Relaxed surfaces of SbAlB2O6 (R-3)

Miller indices refer to the conventional cell with roughly a = 4.8 Å, c = 15.3 Å. A slab's termination, or an adsorbate's site, needn't be the most stable one. Unless it was free, the lattice is the bulk crystal's, which may come from another functional.

A (10-14) slab (4 Al, 8 B, 24 O and 4 Sb atoms), relaxed in r2SCAN+rVV10:
40
Lattice="4.7339 0 0 0 7.4533 0 0 0 24.5974" pbc="T T F"
O 0.97 3.277 7.597
O 4.303 6.64 7.57
B 4.66 0.457 7.972
Sb 2.534 5.836 8.063
O 3.726 1.408 8.215
O 3.46 3.977 8.229
O 1.246 0.705 8.292
Al 2.231 2.283 8.347
B 0.134 3.985 8.375
O 0.677 4.774 9.366
O 1.926 2.456 10.21
O 3.173 6.169 10.153
Sb 0.05 1.368 10.835
B 2.457 3.448 11.009
Al 0.011 5.197 10.966
O 1 6.839 10.955
B 2.375 6.905 11.009
O 3.801 3.59 11.081
O 1.62 4.243 11.805
O 2.953 0.317 11.895
O 4.148 5.569 12.702
O 0.747 1.644 12.792
O 3.299 2.297 13.516
Al 2.356 0.689 13.631
B 4.644 2.438 13.588
B 4.726 6.435 13.588
O 1.367 6.5 13.642
Sb 2.316 4.518 13.762
O 0.441 3.431 14.387
O 3.928 7.17 14.444
O 1.69 1.112 15.231
B 2.233 1.902 16.222
Al 0.136 3.604 16.25
O 1.121 5.182 16.306
O 3.641 1.909 16.368
O 3.375 4.479 16.382
Sb 4.567 0.05 16.534
B 2.441 5.429 16.625
O 1.397 2.609 17
O 2.798 6.7 17.027

A (10-17) slab (12 Al, 24 B, 72 O and 12 Sb atoms), relaxed in r2SCAN+rVV10:
120
Lattice="9.4679 0 0 -2.367 10.8249 0 0 0 25.7934" pbc="T T F"
O 5.723 8.01 7.359
O 0.988 8.179 7.523
O -1.376 8.721 7.632
Sb -2.098 10.63 7.562
B 0.033 9.031 7.777
O 3.524 8.791 7.934
B 4.848 8.902 7.868
O 4.325 4.137 8.204
O 0.083 10.37 8.153
O -0.445 4.216 8.265
Al 7.018 7.285 8.33
Al 2.386 7.415 8.329
B 4.742 5.422 8.444
B 0.017 5.506 8.437
O 1.375 5.772 8.5
O 5.513 10.107 8.467
O 6.117 5.662 8.556
O 3.846 6.386 8.736
O -0.896 6.491 8.692
Sb 2.54 3.629 8.972
Sb 7.197 3.666 8.976
O 5.683 0.922 9.24
O 0.794 0.889 9.251
O 3.453 1.785 9.573
O 8.124 1.72 9.739
B 4.865 1.841 9.742
B 0.005 1.856 9.868
Al 7.092 0.148 10.024
Al 2.44 0.178 9.961
O 6.65 7.993 10.019
O 2.028 7.951 10.075
B 2.465 9.252 10.356
O 0.614 2.881 10.476
O 5.357 2.922 10.457
B 7.159 9.184 10.502
O -0.964 9.398 10.457
O 3.797 9.455 10.605
O 1.547 10.2 10.615
O 3.148 4.408 10.927
O 7.865 4.464 10.887
Sb 0.073 7.308 10.977
Sb 4.69 7.252 11.004
O 6.302 10.126 11.063
O 0.978 5.264 11.516
O 5.704 5.317 11.503
B 2.341 5.341 11.579
B 7.08 5.398 11.559
O 1.967 0.863 11.664
O 6.571 0.887 11.867
Al -0.004 3.697 11.959
Al 4.749 3.714 11.957
O 2.92 6.389 12.245
O 7.679 6.417 12.243
B 2.433 1.941 12.315
B 7.112 2.05 12.361
O 8.45 2.211 12.424
O 3.803 2.122 12.499
Sb 4.787 0.118 12.818
O 1.58 2.878 12.935
O 6.289 3.018 12.937
O 5.546 7.895 12.856
O 0.787 8.034 12.858
Sb 7.048 10.795 12.975
O -1.436 8.791 13.294
O 3.385 8.702 13.369
B 4.723 8.862 13.433
O -0.553 4.524 13.548
B -0.066 8.972 13.478
O 4.156 4.496 13.551
Al 2.371 7.215 13.834
Al 7.086 7.198 13.836
O 5.264 10.025 13.926
O 0.4 10.05 14.13
B 4.755 5.514 14.235
B 0.026 5.572 14.215
O 1.389 5.649 14.278
O 6.131 5.595 14.291
O 5.532 0.787 14.73
Sb 2.294 3.604 14.816
Sb 7.145 3.661 14.789
O 3.97 6.448 14.906
O -0.781 6.505 14.866
O 0.82 0.712 15.179
O 8.037 1.458 15.188
O 3.331 1.515 15.336
B 4.675 1.728 15.291
O 1.753 8.032 15.318
O 6.478 7.991 15.336
B -0.098 1.661 15.438
O 0.339 2.961 15.719
O 5.185 2.92 15.774
Al -0.073 10.735 15.832
Al 4.743 10.764 15.769
B 2.362 9.057 15.926
B 6.97 9.071 16.051
O 3.711 9.193 16.054
O -1.086 9.128 16.22
O 1.573 10.024 16.542
O 6.152 9.99 16.554
Sb 4.638 7.246 16.817
Sb -0.173 7.284 16.822
O 3.263 4.421 17.102
O 7.988 4.527 17.058
O 5.718 5.25 17.238
O 6.321 0.805 17.326
O 0.992 5.141 17.293
B 7.093 5.49 17.349
B 2.35 5.406 17.356
Al -0.019 3.498 17.464
Al 4.816 3.628 17.463
O 2.812 6.696 17.528
O 2.284 0.543 17.641
O 7.51 6.776 17.59
B 6.987 2.01 17.925
O 8.311 2.122 17.86
B 2.334 1.881 18.016
Sb 4.465 0.282 18.231
O 3.743 2.191 18.161
O 1.379 2.733 18.271
O 6.112 2.903 18.435

A (0001) slab (6 Al, 12 B, 36 O and 6 Sb atoms), relaxed in r2SCAN+rVV10:
60
Lattice="4.7339 0 0 0 8.1994 0 0 0 29.4801" pbc="T T F"
Sb 0.175 0.191 7.544
O 1.166 2.039 8.184
O 3.722 1.57 8.458
B 4.687 2.66 8.486
B 2.462 6.682 8.626
O 3.868 6.717 8.55
O 1.864 7.966 8.559
O 4.406 3.908 8.694
O 1.679 5.637 8.742
Al 2.287 1.342 9.644
Al 0.108 5.367 9.67
O 2.774 2.796 10.578
O 0.76 1.092 10.682
B 2.421 4.091 10.706
B 4.671 0.002 10.788
O 3.301 0.166 10.78
O 3.334 5.109 10.797
O 0.487 6.942 10.885
O 1.09 4.383 11.007
Sb 0.07 2.846 12.215
Sb 2.321 6.796 12.173
O 1.485 0.283 13.521
O 1.831 2.656 13.51
O 3.695 1.165 13.647
B 2.354 1.349 13.592
O 3.91 4.383 13.64
O 1.368 5.291 13.705
B 0.007 5.488 13.725
O 4.201 6.734 13.714
Al 0 0 14.74
Al 2.367 4.1 14.74
O 0.533 1.465 15.766
B 4.727 2.712 15.755
O 3.365 2.909 15.775
O 0.824 3.816 15.84
O 1.039 7.034 15.834
B 2.38 6.85 15.888
O 2.903 5.543 15.971
O 3.248 7.916 15.959
Sb 2.413 1.404 17.308
Sb 4.664 5.353 17.265
O 3.644 3.816 18.473
O 4.247 1.257 18.595
O 1.4 3.091 18.683
O 1.432 8.033 18.7
B 0.063 8.198 18.692
B 2.313 4.108 18.774
O 3.974 7.108 18.798
O 1.96 5.404 18.902
Al 4.626 2.832 19.81
Al 2.447 6.858 19.836
O 3.055 2.562 20.738
O 0.328 4.292 20.786
O 2.87 0.234 20.921
O 0.866 1.482 20.93
B 2.272 1.518 20.854
B 0.047 5.54 20.995
O 1.012 6.63 21.023
O 3.568 6.16 21.296
Sb 4.559 8.008 21.936
